Relaxed surfaces of CdNa2OsN4 (I-42m)

Miller indices refer to the conventional cell with roughly a = 5.0 Å, c = 10.3 Å. A slab's termination, or an adsorbate's site, needn't be the most stable one. Unless it was free, the lattice is the bulk crystal's, which may come from another functional.

A (001) slab (3 Cd, 12 N, 6 Na and 3 Os atoms), relaxed in r2SCAN:
24
Lattice="4.8679 0 0 0 4.8679 0 0 0 30.6831" pbc="T T F"
Na 0 2.434 7.747
N 1.462 1.367 9.005
N 3.406 3.501 9.005
Os 2.434 2.434 10.049
Cd 0 0 10.088
N 3.472 1.435 11.105
N 1.396 3.433 11.105
Na 2.434 0 12.686
Na 0 2.434 12.712
N 1.021 1.017 14.292
N 3.847 3.851 14.292
Os 0 0 15.342
Cd 2.434 2.434 15.342
N 3.847 1.017 16.391
N 1.021 3.851 16.391
Na 2.434 0 17.997
Na 0 2.434 17.971
N 1.396 1.435 19.578
N 3.472 3.433 19.578
Cd 0 0 20.596
Os 2.434 2.434 20.634
N 3.406 1.367 21.678
N 1.462 3.501 21.678
Na 0 2.434 22.936
